Relaxed point defects in In5SnSb3Te (P1)

Each is one defect in a periodic cell, named by the atoms that it adds and removes. Nearby atoms may have rearranged, and its site needn't be the most stable one. Unless it was free, the lattice is the bulk crystal's, which may come from another functional.

One interstitial As atom (AsIn25Sb15Sn5Te5, charge -3), loosely relaxed in r2SCAN+rVV10:
51
Lattice="-6.5504 -7.3141 7.314 -9.8226 7.3315 -0.0043 -6.5497 -7.3588 -7.3199" pbc="T T T"
In -6.617 -7.407 -7.209
In -9.925 -4.253 -5.464
Sn -11.404 -6.57 -5.359
Sn -14.808 0.652 -5.069
In -9.93 -8.768 -4.418
In -13.202 -1.482 -4.219
Sb -14.727 -3.838 -3.667
In -13.526 -6.489 -3.542
Sb -8.194 -3.485 -3.387
In -9.748 1.507 -3.15
In -6.691 -5.862 -3.019
Sb -15.212 -8.42 -2.402
Sb -8.259 -8.1 -2.194
Sb -11.462 -0.569 -2.161
In -13.184 -10.224 -1.572
In -3.205 -2.89 -1.591
Te -11.761 -5.639 -1.508
In -16.325 -2.883 -1.536
In -9.648 -2.467 -1.111
Te -18.076 -5.125 -0.769
Te -4.962 -5.04 -0.791
Te -8.307 2.227 -0.668
In -6.065 0.2 -0.435
In -16.279 -7.364 0.023
In -9.984 -7.325 -0.041
In -13.116 0.019 0.074
Sb -11.504 -9.641 0.613
Sb -14.723 -2.244 0.693
Sb -11.548 5.057 0.728
Sb -18.049 -9.398 0.933
Sb -7.872 -1.435 0.851
In -12.87 -4.454 1.034
As -10.293 -3.898 0.97
In -6.757 -3.972 1.338
In -19.761 -4.481 1.548
In -10.008 2.831 1.619
Sn -14.568 -6.464 2.036
Sn -8.29 -6.243 1.962
Sn -11.543 0.612 2.282
In -13.162 -8.782 2.739
In -16.507 -1.205 2.743
In -10.441 -1.94 2.778
Sb -17.931 -3.576 3.531
Sb -4.986 -3.661 3.588
Sb -12.101 -3.943 3.989
In -9.831 -5.597 4.237
In -13.26 1.403 4.314
Sb -11.238 -8.051 4.688
Sb -14.937 -0.722 5.141
In -13.209 -2.737 6.173
Te -8.306 -5.063 6.719

One interstitial As atom (AsIn25Sb15Sn5Te5, charge -1), loosely relaxed in r2SCAN+rVV10:
51
Lattice="-6.5504 -7.3141 7.314 -9.8226 7.3315 -0.0043 -6.5497 -7.3588 -7.3199" pbc="T T T"
In -10.06 -4.276 -5.921
Sn -11.735 -6.438 -5.374
Sn -14.766 0.745 -5.163
In -13.245 -1.516 -4.557
In -10.088 -8.539 -4.489
Sb -8.268 -3.659 -3.792
Sb -14.878 -3.531 -3.459
In -9.951 1.205 -3.363
In -13.302 -5.852 -3.146
In -6.658 -5.889 -3.093
Sb -11.65 -0.836 -2.357
Sb -4.951 -0.788 -2.374
Sb -14.858 -8.065 -2.343
Sb -8.367 -7.984 -2.267
In -13.121 -10.166 -1.62
In -9.847 -2.88 -1.585
In -3.216 -2.861 -1.577
In -16.436 -2.649 -1.338
Te -11.586 -5.1 -0.864
Te -4.972 -5.078 -0.818
Te -18.066 -4.997 -0.798
Te -8.86 0.987 -0.783
In -16.313 -7.226 -0.078
In -6.509 -0.483 -0.082
In -13.141 -14.571 0.019
In -9.88 -7.312 0.006
In -12.986 0.077 -0.01
As -7.495 2.958 0.246
Sb -11.514 -9.542 0.608
Sb -18.058 -9.321 0.556
Sb -8.233 -2.548 0.714
Sb -1.805 -1.996 0.697
Sb -14.748 -2.012 0.792
In -19.752 -4.372 1.51
In -13.186 -4.272 1.461
In -9.809 3.374 1.524
In -6.589 -4.634 1.596
Sn -14.638 -6.555 1.985
Sn -11.266 1.003 1.99
Sn -8.304 -6.7 2.203
In -9.882 -1.341 2.704
In -13.186 -8.79 2.763
In -16.455 -1.427 2.97
Sb -17.959 -3.722 3.617
Sb -4.882 -3.574 3.58
Sb -11.542 -3.485 3.607
In -13.039 1.521 4.111
In -9.994 -5.784 4.216
Sb -14.833 -0.47 5.062
In -13.262 -2.68 5.732
Te -8.307 -4.996 6.482

One interstitial As atom (AsIn25Sb15Sn5Te5, charge +1), loosely relaxed in r2SCAN+rVV10:
51
Lattice="-6.5504 -7.3141 7.314 -9.8226 7.3315 -0.0043 -6.5497 -7.3588 -7.3199" pbc="T T T"
In -9.898 -4.685 -5.802
Sn -14.69 0.778 -5.276
Sn -11.653 -6.734 -5.092
In -13.044 -1.356 -4.594
In -9.949 -8.827 -4.441
Sb -8.194 -3.67 -3.806
Sb -14.716 -3.531 -3.78
In -6.521 -5.838 -3.151
In -13.337 -5.876 -3.02
In -10.024 1.436 -3.039
Sb -14.821 -8.273 -2.355
Sb -8.298 -7.863 -2.347
Sb -11.583 -0.757 -2.25
Sb -5.104 -0.711 -2.311
In -9.856 -2.906 -1.673
In -16.289 -2.516 -1.667
In -3.341 -2.784 -1.555
In -13.079 -10.372 -1.544
As -17.354 -8.277 -1.469
Te -18.237 -4.503 -0.883
Te -11.56 -5.104 -0.828
Te -4.935 -5.094 -0.814
Te -8.401 2.109 -0.744
In -9.807 -7.323 -0.024
In -6.59 -0.063 -0.009
In -9.825 7.276 0.018
In -13.058 0.024 0.056
In -16.513 -6.492 0.185
Sb -8.188 -2.32 0.496
Sb -18.032 -9.842 0.584
Sb -11.588 -9.42 0.634
Sb -14.772 -2.118 0.653
Sb -11.575 5.174 0.677
In -6.618 -4.438 1.487
In -13.16 -4.278 1.466
In -19.83 -4.209 1.549
In -9.998 3.007 1.554
Sn -8.203 -6.606 2.119
Sn -11.41 0.721 2.18
Sn -14.738 -6.404 2.261
In -9.8 -1.511 2.626
In -13.283 -8.71 2.759
In -16.41 -1.402 2.852
Sb -4.881 -3.763 3.612
Sb -18.053 -3.567 3.636
Sb -11.462 -3.622 3.593
In -9.959 -5.941 4.148
In -13.083 1.307 4.325
Sb -14.805 -0.801 5.114
In -13.242 -3.07 5.753
Te -8.292 -5.205 6.47

One interstitial As atom (AsIn25Sb15Sn5Te5, charge -2, atomic moments summing to 0.5 μB), loosely relaxed in r2SCAN+rVV10:
51
Lattice="-6.5504 -7.3141 7.314 -9.8226 7.3315 -0.0043 -6.5497 -7.3588 -7.3199" pbc="T T T"
In -6.598 -7.386 -7.216
Sb -11.538 -2.126 -6.415
In -9.948 -4.293 -5.527
Sn -11.438 -6.591 -5.213
Sn -14.799 0.634 -5.061
In -9.921 -8.808 -4.427
In -13.191 -1.497 -4.228
Sb -14.745 -3.823 -3.673
Sb -8.199 -3.512 -3.468
In -13.525 -6.403 -3.371
In -9.779 1.525 -3.202
In -6.698 -5.877 -3.029
Sb -4.813 -0.746 -2.514
Sb -15.191 -8.391 -2.345
Sb -8.253 -8.127 -2.22
Sb -11.461 -0.538 -2.191
In -13.198 -10.242 -1.56
In -3.218 -2.877 -1.586
In -16.333 -2.899 -1.533
Te -11.704 -5.632 -1.368
In -9.615 -2.432 -1.236
Te -18.075 -5.133 -0.757
Te -4.947 -5.062 -0.816
Te -8.322 2.238 -0.72
In -6.129 0.292 -0.302
In -9.961 -7.449 -0.054
In -16.33 -7.378 0.057
In -13.105 0.016 0.051
Sb -11.523 -9.695 0.639
Sb -14.756 -2.198 0.689
Sb -11.541 5.092 0.705
As -10.33 -3.821 0.815
Sb -7.84 -1.618 0.848
In -12.919 -4.353 1.188
In -6.681 -4.13 1.385
In -19.758 -4.506 1.566
In -10.009 2.879 1.594
Sn -14.581 -6.46 2.021
Sn -8.343 -6.303 1.953
Sn -11.533 0.66 2.239
In -13.171 -8.763 2.736
In -10.24 -1.789 2.676
In -16.53 -1.194 2.741
Sb -17.951 -3.546 3.533
Sb -4.963 -3.688 3.628
Sb -11.892 -3.755 3.94
In -9.869 -5.707 4.236
In -13.22 1.382 4.321
Sb -14.949 -0.704 5.115
In -13.251 -2.741 6.109
Te -8.325 -5.093 6.684

One interstitial As atom (AsIn25Sb15Sn5Te5, atomic moments summing to 0.5 μB), loosely relaxed in r2SCAN+rVV10:
51
Lattice="-6.5504 -7.3141 7.314 -9.8226 7.3315 -0.0043 -6.5497 -7.3588 -7.3199" pbc="T T T"
In -10.023 -4.256 -5.931
Sn -11.649 -6.451 -5.373
Sn -14.762 0.756 -5.171
In -9.991 -8.583 -4.552
In -13.236 -1.501 -4.585
Sb -8.268 -3.657 -3.777
Sb -14.797 -3.571 -3.482
In -10.028 1.247 -3.375
In -13.232 -5.906 -3.14
In -6.657 -5.888 -3.095
Sb -14.843 -8.06 -2.317
Sb -8.363 -7.984 -2.28
Sb -11.677 -0.825 -2.346
Sb -5.004 -0.75 -2.332
In -13.114 -10.167 -1.611
In -9.877 -2.873 -1.592
In -3.268 -2.849 -1.581
In -16.436 -2.671 -1.403
Te -11.585 -5.107 -0.847
Te -4.987 -5.078 -0.815
Te -18.057 -5.007 -0.815
Te -8.934 1.094 -0.77
In -16.295 -7.205 -0.051
In -13.131 -14.569 0.015
In -9.88 -7.315 0.004
In -6.568 -0.439 -0.023
In -13.03 0.066 -0.006
As -7.396 2.938 0.238
Sb -18.032 -9.311 0.55
Sb -11.519 -9.534 0.615
Sb -11.541 5.256 0.638
Sb -8.275 -2.526 0.718
Sb -14.777 -2.037 0.76
In -19.753 -4.365 1.483
In -13.201 -4.265 1.473
In -6.606 -4.606 1.588
In -9.799 3.244 1.56
Sn -14.642 -6.545 2.038
Sn -11.335 0.922 2.046
Sn -8.306 -6.687 2.194
In -13.188 -8.793 2.777
In -9.883 -1.37 2.755
In -16.452 -1.412 2.953
Sb -18.004 -3.671 3.598
Sb -11.542 -3.504 3.611
Sb -4.891 -3.54 3.559
In -13.082 1.564 4.137
In -10.002 -5.8 4.219
Sb -14.832 -0.465 5.048
In -13.227 -2.649 5.722
Te -8.295 -5.007 6.466
